Relaxed structures: Zn(0001) on HfN(001) (rock salt structure)

The metal film is strained to fit the substrate, and the learned potential PET-MAD placed it. DFT then relaxed the substrate's upper half and the film's two nearest planes, with the rest of the film rigid.

The interface (32 Hf, 32 N and 56 Zn atoms), relaxed in r2SCAN+rVV10:
120
Lattice="3.1926 3.1926 0 -12.7705 12.7705 0 0 0 27.8968" pbc="T T F"
N -1.596 1.596 5.5
N 1.596 1.596 5.5
N -4.789 4.788 5.5
N -1.596 4.788 5.5
N -7.981 7.981 5.5
N -4.789 7.981 5.5
N -11.174 11.174 5.5
N -7.981 11.174 5.5
Hf 0 0 5.663
Hf -3.193 3.192 5.663
Hf 0 3.192 5.663
Hf -6.385 6.385 5.663
Hf -3.193 6.385 5.663
Hf -9.578 9.577 5.663
Hf -6.385 9.578 5.663
Hf -9.578 12.77 5.663
N 0 0 7.816
Hf -1.596 1.596 7.816
Hf 1.596 1.596 7.816
N -3.193 3.193 7.816
N 0 3.193 7.816
Hf -4.789 4.789 7.816
Hf -1.596 4.789 7.816
N -6.385 6.385 7.816
N -3.193 6.385 7.816
Hf -7.982 7.982 7.816
Hf -4.789 7.981 7.816
N -9.578 9.578 7.816
N -6.385 9.578 7.816
Hf -11.174 11.174 7.816
Hf -7.982 11.174 7.816
N -9.578 12.771 7.816
Hf 0 0 10.049
Hf -3.193 3.192 10.048
Hf 0 3.193 10.049
Hf -6.39 6.391 10.046
Hf -3.193 6.386 10.045
Hf -9.573 9.574 10.046
Hf -9.578 12.771 10.046
N 1.596 4.788 10.146
N -4.789 7.981 10.147
Hf -6.386 9.578 10.053
N -7.983 11.175 10.147
N 1.593 1.598 10.18
N -1.595 4.787 10.18
N -1.6 7.984 10.161
N -11.172 11.171 10.162
N -4.79 11.174 10.193
N -6.391 6.392 12.247
N -3.182 6.374 12.223
N -0.01 6.394 12.22
N -9.572 9.573 12.247
N -6.385 9.578 12.22
N -9.59 12.782 12.222
N -9.569 15.954 12.221
N 0.001 3.194 12.259
Hf -1.594 1.6 12.395
Hf -4.78 4.783 12.406
Hf -1.607 4.799 12.442
Hf -4.795 7.994 12.394
Hf -11.18 11.182 12.409
Hf -7.97 11.17 12.395
Hf -11.164 14.357 12.442
Hf -4.791 11.173 12.493
Zn -0.008 3.179 14.537
Zn -3.023 9.395 14.599
Zn -6.56 12.933 14.6
Zn -3.591 6.778 14.773
Zn -9.171 12.358 14.79
Zn 2.497 3.864 15.095
Zn 0.683 5.676 15.107
Zn -1.157 7.518 15.243
Zn -5.465 8.633 15.182
Zn -7.312 10.482 15.173
Zn -8.438 14.797 15.244
Zn -1.815 4.965 15.29
Zn -4.802 11.149 15.315
Zn -10.989 14.14 15.29
Zn -1.046 2.132 17.409
Zn -4.712 5.791 17.428
Zn -4.009 8.279 17.414
Zn -10.161 11.239 17.428
Zn -7.672 11.942 17.411
Zn 1.445 2.822 17.474
Zn -2.873 3.939 17.482
Zn -0.356 4.625 17.465
Zn -2.223 6.479 17.458
Zn -6.511 7.578 17.477
Zn -8.374 9.44 17.474
Zn -5.852 10.1 17.455
Zn -12.013 13.076 17.481
Zn -9.473 13.726 17.458
Zn 0.003 3.185 19.778
Zn 2.512 3.869 19.778
Zn -1.821 5.009 19.778
Zn 0.687 5.693 19.778
Zn -3.646 6.834 19.778
Zn -1.137 7.518 19.778
Zn -5.47 8.658 19.778
Zn -2.961 9.342 19.778
Zn -7.294 10.482 19.778
Zn -4.786 11.167 19.778
Zn -9.119 12.307 19.778
Zn -6.61 12.991 19.778
Zn -10.943 14.131 19.778
Zn -8.435 14.815 19.778
Zn -1.061 2.121 22.148
Zn 1.447 2.805 22.148
Zn -2.886 3.945 22.148
Zn -0.377 4.629 22.148
Zn -4.71 5.769 22.148
Zn -2.201 6.454 22.148
Zn -6.534 7.594 22.148
Zn -4.026 8.278 22.148
Zn -8.359 9.418 22.148
Zn -5.85 10.102 22.148
Zn -10.183 11.242 22.148
Zn -7.674 11.927 22.148
Zn -12.007 13.067 22.148
Zn -9.499 13.751 22.148

The substrate's slab alone (32 Hf and 32 N atoms), relaxed in r2SCAN+rVV10:
64
Lattice="3.1926 3.1926 0 -12.7705 12.7705 0 0 0 27.8968" pbc="T T F"
N -1.596 1.596 5.5
N 1.596 1.596 5.5
N -4.789 4.788 5.5
N -1.596 4.788 5.5
N -7.981 7.981 5.5
N -4.789 7.981 5.5
N -11.174 11.174 5.5
N -7.981 11.174 5.5
Hf 0 0 5.663
Hf -3.193 3.192 5.663
Hf 0 3.192 5.663
Hf -6.385 6.385 5.663
Hf -3.193 6.385 5.663
Hf -9.578 9.577 5.663
Hf -6.385 9.578 5.663
Hf -9.578 12.77 5.663
N 0 0 7.816
Hf -1.596 1.596 7.816
Hf 1.596 1.596 7.816
N -3.193 3.193 7.816
N 0 3.193 7.816
Hf -4.789 4.789 7.816
Hf -1.596 4.789 7.816
N -6.385 6.385 7.816
N -3.193 6.385 7.816
Hf -7.982 7.982 7.816
Hf -4.789 7.981 7.816
N -9.578 9.578 7.816
N -6.385 9.578 7.816
Hf -11.174 11.174 7.816
Hf -7.982 11.174 7.816
N -9.578 12.771 7.816
Hf 0 0 10.067
N -1.596 1.596 10.097
N 1.596 1.596 10.097
Hf -3.193 3.193 10.067
Hf 0 3.193 10.067
N -4.789 4.789 10.097
N -1.596 4.789 10.097
Hf -6.385 6.385 10.067
Hf -3.193 6.385 10.067
N -7.982 7.982 10.097
N -4.789 7.982 10.097
Hf -9.578 9.578 10.067
Hf -6.385 9.578 10.067
N -11.174 11.174 10.097
N -7.982 11.174 10.097
Hf -9.578 12.771 10.067
Hf -1.596 1.596 12.243
Hf 1.597 1.596 12.243
Hf -4.789 4.789 12.243
Hf -1.596 4.789 12.243
Hf -7.981 7.981 12.243
Hf -4.789 7.981 12.243
Hf -11.174 11.174 12.243
Hf -7.981 11.174 12.243
N 0 0 12.393
N -3.193 3.192 12.393
N 0 3.192 12.393
N -6.385 6.385 12.393
N -3.192 6.385 12.393
N -9.578 9.578 12.393
N -6.385 9.578 12.393
N -9.578 12.77 12.393

The strained film alone (56 Zn atoms), relaxed in r2SCAN+rVV10:
56
Lattice="3.1926 3.1926 0 -12.7705 12.7705 0 0 0 27.8968" pbc="T T F"
Zn -0.053 1.297 14.521
Zn -1.878 3.121 14.521
Zn 0.631 3.805 14.521
Zn -3.702 4.946 14.521
Zn -1.194 5.63 14.521
Zn -5.527 6.77 14.521
Zn -3.018 7.454 14.521
Zn -7.351 8.594 14.521
Zn -4.842 9.278 14.521
Zn -9.175 10.419 14.521
Zn -6.667 11.103 14.521
Zn -10.999 12.243 14.521
Zn -8.491 12.927 14.521
Zn -10.315 14.752 14.521
Zn -0.437 2.74 16.933
Zn 2.072 3.424 16.933
Zn -2.261 4.564 16.933
Zn 0.247 5.248 16.933
Zn -4.086 6.388 16.933
Zn -1.577 7.073 16.932
Zn -5.91 8.213 16.933
Zn -3.402 8.897 16.933
Zn -7.734 10.037 16.933
Zn -5.226 10.721 16.932
Zn -9.559 11.861 16.933
Zn -7.05 12.546 16.933
Zn -11.383 13.686 16.933
Zn -8.874 14.37 16.932
Zn -0.052 1.298 19.255
Zn -1.877 3.122 19.255
Zn 0.632 3.806 19.255
Zn -3.701 4.946 19.255
Zn -1.193 5.63 19.255
Zn -5.526 6.771 19.255
Zn -3.017 7.455 19.255
Zn -7.35 8.595 19.255
Zn -4.841 9.279 19.255
Zn -9.174 10.419 19.255
Zn -6.666 11.103 19.255
Zn -10.999 12.244 19.255
Zn -8.49 12.928 19.255
Zn -10.314 14.752 19.255
Zn -0.433 2.742 21.625
Zn 2.076 3.426 21.625
Zn -2.257 4.566 21.625
Zn 0.252 5.25 21.625
Zn -4.081 6.391 21.625
Zn -1.573 7.075 21.625
Zn -5.906 8.215 21.625
Zn -3.397 8.899 21.625
Zn -7.73 10.039 21.625
Zn -5.221 10.723 21.625
Zn -9.554 11.864 21.625
Zn -7.046 12.548 21.625
Zn -11.379 13.688 21.625
Zn -8.87 14.372 21.625
